Relaxed structures: P63/mmc Cd(0001) on Pm-3m Sc3InN(111)

13 cells of Cd(0001) on 3 of Sc3InN(111), with [2-750] along [1-21]; the film is strained by +1.5% and +1.5% in the plane and −3.5% along its normal. The learned potential PET-MAD placed the film on the substrate, for up to three pairs of terminations. DFT then relaxed up to 6 Å on each side of the interface, with the rest of the substrate held and the rest of the film rigid, and the same atoms of each slab alone.

The interface (Cd65In15N15Sc45), relaxed in r2SCAN+rVV10:
140
Lattice="0 10.9077 0 -9.4463 -5.4538 0 0 0 38.4" pbc="T T F"
N -6.301 -0.002 7.057
N -0.003 -0.002 7.057
N -3.152 5.452 7.057
Sc -6.299 -1.787 7.852
Sc -7.84 0.889 7.861
Sc -4.751 0.886 7.851
Sc -1.542 0.889 7.861
Sc -3.15 3.667 7.852
Sc -7.9 6.34 7.851
Sc -4.691 6.343 7.861
Sc -1.603 6.34 7.851
Sc -0.001 9.121 7.852
In -9.445 -1.823 8.064
In -6.296 3.631 8.064
In -3.147 9.085 8.064
N -3.149 1.811 9.261
N -6.298 7.265 9.261
N 0 7.265 9.261
Sc -7.87 -2.73 10.497
Sc -4.725 -2.728 10.496
Sc -9.445 -0.001 10.498
Sc -3.148 -0.001 10.498
Sc -7.873 2.726 10.496
Sc -4.722 2.724 10.497
Sc -1.576 2.726 10.496
Sc -6.297 5.453 10.498
Sc -1.573 8.178 10.497
In -6.297 -0.002 10.584
In -3.148 5.452 10.584
In 0.001 10.906 10.584
N -6.298 3.633 11.825
N 0 3.633 11.825
N -3.149 9.086 11.825
In -6.298 -3.636 13.092
Sc -7.872 -0.909 13.092
Sc -4.723 -0.909 13.092
Sc -1.574 -0.909 13.092
Sc -6.298 1.818 13.092
In -3.149 1.818 13.092
Sc 0 1.818 13.092
Sc -7.872 4.545 13.092
Sc -4.723 4.545 13.092
Sc -1.574 4.545 13.092
Sc -3.149 7.272 13.092
In 0 7.272 13.092
N -6.295 0.007 14.37
N -9.445 5.448 14.367
N -3.157 5.457 14.369
Sc -6.302 -1.825 15.638
Sc -1.574 0.915 15.647
Sc -1.564 6.364 15.642
In -3.147 -1.817 15.681
Sc -7.876 0.915 15.66
Sc -4.716 0.934 15.67
Sc -9.426 3.617 15.671
In -6.297 3.636 15.733
Sc -3.144 3.63 15.652
In 0 3.636 15.671
Sc -7.865 6.364 15.651
Sc -4.746 6.354 15.67
N -6.32 -3.63 16.918
N -9.436 1.796 16.932
N -3.132 1.836 16.926
In -6.245 0.014 18.098
In -3.185 5.504 18.085
In -0.014 10.852 18.094
Sc -7.848 -2.694 18.216
Sc -4.792 -2.676 18.19
Sc -3.079 0.039 18.205
Sc -1.554 2.684 18.224
Sc -0.049 5.454 18.227
Sc -1.582 8.102 18.209
Sc -7.882 2.602 18.338
Sc -4.604 2.791 18.315
Sc -6.398 5.533 18.337
Cd -8.777 -4.571 20.723
Cd -4.527 -0.755 20.741
Cd -7.411 0.094 20.736
Cd -0.014 3.62 20.731
Cd -2.734 4.393 20.699
Cd -3.412 7.319 20.722
Cd -6.345 -3.045 20.799
Cd -2.578 1.533 20.821
Cd -0.53 6.895 20.829
Cd -1.52 9.736 20.757
Cd -5.472 2.158 21.086
Cd -8.014 3.602 21.124
Cd -5.502 5.043 21.116
Cd -0.599 1.989 23.323
Cd -1.192 4.931 23.289
Cd -4.872 -2.306 23.39
Cd -7.803 -1.482 23.354
Cd -2.776 -0.14 23.408
Cd -1.939 7.873 23.409
Cd -5.679 0.577 23.493
Cd -8.504 1.57 23.48
Cd -3.49 2.797 23.455
Cd -9.32 4.581 23.503
Cd -4.04 5.738 23.502
Cd -7.056 6.53 23.451
Cd -6.343 3.621 23.662
Cd -8.763 -4.779 26.07
Cd -6.583 -2.682 26.07
Cd -4.403 -0.584 26.07
Cd -7.309 0.255 26.07
Cd -2.223 1.514 26.07
Cd -5.13 2.353 26.07
Cd -8.036 3.192 26.07
Cd -0.043 3.611 26.07
Cd -2.95 4.45 26.07
Cd -5.856 5.289 26.07
Cd -0.77 6.548 26.07
Cd -3.676 7.387 26.07
Cd -1.496 9.485 26.07
Cd -4.892 -2.261 28.702
Cd -7.798 -1.422 28.702
Cd -2.712 -0.163 28.702
Cd -5.618 0.676 28.702
Cd -8.525 1.515 28.702
Cd -0.532 1.935 28.702
Cd -3.438 2.774 28.702
Cd -6.345 3.613 28.702
Cd -9.252 4.452 28.702
Cd -1.258 4.871 28.702
Cd -4.165 5.71 28.702
Cd -7.072 6.549 28.702
Cd -1.985 7.808 28.702
Cd -8.764 -4.776 31.442
Cd -6.585 -2.679 31.442
Cd -4.405 -0.581 31.442
Cd -7.311 0.258 31.442
Cd -2.225 1.517 31.442
Cd -5.131 2.356 31.442
Cd -8.038 3.195 31.442
Cd -0.045 3.614 31.442
Cd -2.951 4.453 31.442
Cd -5.858 5.292 31.442
Cd -0.772 6.551 31.442
Cd -3.678 7.39 31.442
Cd -1.498 9.488 31.442

The strained slab of P63/mmc Cd(0001) alone (Cd65), relaxed in r2SCAN+rVV10:
65
Lattice="0 10.9077 0 -9.4463 -5.4538 0 0 0 24" pbc="T T F"
Cd -8.745 -4.766 6.633
Cd -6.566 -2.669 6.633
Cd -4.386 -0.571 6.633
Cd -7.292 0.268 6.633
Cd -2.206 1.526 6.633
Cd -5.112 2.365 6.633
Cd -8.019 3.205 6.633
Cd -0.026 3.624 6.633
Cd -2.932 4.463 6.633
Cd -5.839 5.302 6.633
Cd -0.753 6.561 6.633
Cd -3.659 7.4 6.633
Cd -1.479 9.497 6.633
Cd -4.873 -2.249 9.372
Cd -7.779 -1.41 9.372
Cd -2.693 -0.151 9.372
Cd -5.599 0.688 9.372
Cd -8.506 1.527 9.372
Cd -0.513 1.946 9.372
Cd -3.419 2.785 9.372
Cd -6.326 3.624 9.372
Cd -9.232 4.463 9.372
Cd -1.239 4.883 9.372
Cd -4.146 5.722 9.372
Cd -7.053 6.561 9.372
Cd -1.966 7.82 9.372
Cd -8.743 -4.769 11.996
Cd -6.564 -2.671 11.996
Cd -4.383 -0.573 11.996
Cd -7.29 0.266 11.996
Cd -2.204 1.524 11.996
Cd -5.11 2.363 11.996
Cd -8.017 3.202 11.996
Cd -0.024 3.622 11.996
Cd -2.93 4.461 11.996
Cd -5.837 5.3 11.996
Cd -0.75 6.559 11.996
Cd -3.657 7.398 11.996
Cd -1.477 9.495 11.996
Cd -4.872 -2.25 14.628
Cd -7.779 -1.411 14.628
Cd -2.692 -0.152 14.628
Cd -5.599 0.687 14.628
Cd -8.506 1.526 14.628
Cd -0.512 1.945 14.628
Cd -3.419 2.784 14.628
Cd -6.326 3.623 14.628
Cd -9.232 4.462 14.628
Cd -1.239 4.882 14.628
Cd -4.146 5.721 14.628
Cd -7.052 6.56 14.628
Cd -1.966 7.819 14.628
Cd -8.745 -4.766 17.367
Cd -6.565 -2.668 17.367
Cd -4.385 -0.57 17.367
Cd -7.292 0.269 17.367
Cd -2.205 1.527 17.367
Cd -5.112 2.366 17.367
Cd -8.019 3.205 17.367
Cd -0.026 3.625 17.367
Cd -2.932 4.464 17.367
Cd -5.839 5.303 17.367
Cd -0.752 6.562 17.367
Cd -3.659 7.401 17.367
Cd -1.479 9.498 17.367

The interface (Cd65In15N15Sc45), relaxed in r2SCAN+rVV10:
140
Lattice="0 10.9077 0 -9.4463 -5.4538 0 0 0 38.4" pbc="T T F"
Sc -7.821 -0.884 7.448
In -9.439 1.816 7.368
In -3.142 1.816 7.368
Sc -4.672 4.57 7.448
In -6.29 7.27 7.368
Sc -1.523 10.024 7.448
Sc -4.764 -0.883 7.456
Sc -6.298 1.76 7.455
Sc 0 1.76 7.455
Sc -7.913 4.571 7.456
Sc -1.615 4.571 7.456
Sc -3.149 7.214 7.455
N -6.299 -0.005 8.719
N -3.15 5.448 8.719
N -0.001 10.902 8.719
Sc -7.875 -4.545 9.998
In -9.445 -1.82 9.968
Sc -6.296 -1.82 9.998
Sc -7.872 0.906 9.999
Sc -4.726 0.909 9.998
Sc -1.574 0.906 9.999
Sc -9.445 3.633 9.998
In -6.296 3.634 9.968
Sc -3.148 3.634 9.998
Sc -4.723 6.36 9.999
Sc -1.578 6.363 9.998
In -3.147 9.088 9.968
N -3.149 1.816 11.272
N -6.298 7.269 11.272
N 0 7.269 11.272
Sc -7.872 -2.727 12.548
Sc -4.723 -2.727 12.548
In -6.298 0 12.548
Sc -3.149 0 12.548
In 0 0 12.548
Sc -7.872 2.727 12.548
Sc -4.723 2.727 12.548
Sc -1.574 2.727 12.548
Sc -6.298 5.454 12.548
In -3.149 5.454 12.548
Sc 0 5.454 12.548
Sc -1.574 8.181 12.548
N -6.298 3.634 13.836
N 0 3.634 13.816
N -3.146 9.088 13.83
Sc -7.87 -0.9 15.113
Sc -4.721 -0.907 15.136
In -9.438 1.817 15.075
Sc -6.303 1.815 15.132
In -3.154 1.821 15.101
Sc -0.005 1.806 15.127
Sc -4.726 4.538 15.142
Sc -1.594 4.54 15.105
Sc -7.874 4.556 15.137
In -6.3 7.266 15.088
Sc -3.158 7.265 15.117
Sc -1.572 9.994 15.136
N -6.288 -0.003 16.378
N -0.02 -0.004 16.401
N -3.155 5.458 16.382
In -0.013 3.622 17.474
In -6.292 3.651 17.636
In -3.141 9.085 17.614
Sc -6.31 -1.831 17.73
Sc -9.41 3.632 17.733
Sc -4.711 6.381 17.736
Sc -1.543 6.359 17.674
Sc -7.95 -4.579 17.827
Sc -7.798 0.841 17.814
Sc -4.741 0.929 17.757
Sc -1.616 0.897 17.768
Sc -3.147 3.708 17.82
N -9.399 1.787 18.437
N -6.343 -3.655 18.511
N -3.174 1.862 18.601
Cd -0.064 4.051 20.272
Cd -6.653 -0.53 20.433
Cd -6.058 2.24 20.389
Cd -8.018 4.428 20.447
Cd -4.258 8.196 20.358
Cd -1.519 9.287 20.392
Cd -5.147 4.961 20.492
Cd -2.473 5.85 20.452
Cd -0.462 1.167 20.594
Cd -7.089 -3.495 20.702
Cd -3.74 0.178 20.667
Cd -9.072 1.546 20.68
Cd -2.88 2.927 20.795
Cd -2.645 7.738 22.984
Cd -7.783 -1.905 23.102
Cd -4.889 -1.157 23.14
Cd -1.936 -0.222 23.132
Cd -7.101 0.978 23.124
Cd -9.233 3.152 23.147
Cd -6.327 3.886 23.051
Cd -0.544 5.59 23.114
Cd -5.486 6.825 23.103
Cd -4.206 1.791 23.191
Cd -1.178 2.682 23.194
Cd -3.398 4.754 23.201
Cd -8.433 6.032 23.18
Cd -7.297 -3.621 25.751
Cd -6.57 -0.684 25.751
Cd -3.663 0.155 25.751
Cd -0.757 0.994 25.751
Cd -8.75 1.413 25.751
Cd -5.843 2.252 25.751
Cd -2.937 3.091 25.751
Cd -0.03 3.93 25.751
Cd -8.023 4.35 25.751
Cd -5.117 5.189 25.751
Cd -2.21 6.028 25.751
Cd -4.39 8.126 25.751
Cd -1.484 8.965 25.751
Cd -8.507 -4.875 28.383
Cd -7.78 -1.938 28.383
Cd -4.874 -1.099 28.383
Cd -1.967 -0.26 28.383
Cd -7.054 0.998 28.383
Cd -4.147 1.837 28.383
Cd -1.24 2.676 28.383
Cd -9.233 3.096 28.383
Cd -6.327 3.935 28.383
Cd -3.42 4.774 28.383
Cd -0.514 5.613 28.383
Cd -5.6 6.872 28.383
Cd -2.694 7.711 28.383
Cd -7.298 -3.618 31.123
Cd -6.572 -0.681 31.123
Cd -3.665 0.158 31.123
Cd -0.759 0.997 31.123
Cd -8.752 1.416 31.123
Cd -5.845 2.255 31.123
Cd -2.939 3.094 31.123
Cd -0.032 3.934 31.123
Cd -8.025 4.353 31.123
Cd -5.119 5.192 31.123
Cd -2.212 6.031 31.123
Cd -4.392 8.129 31.123
Cd -1.485 8.968 31.123
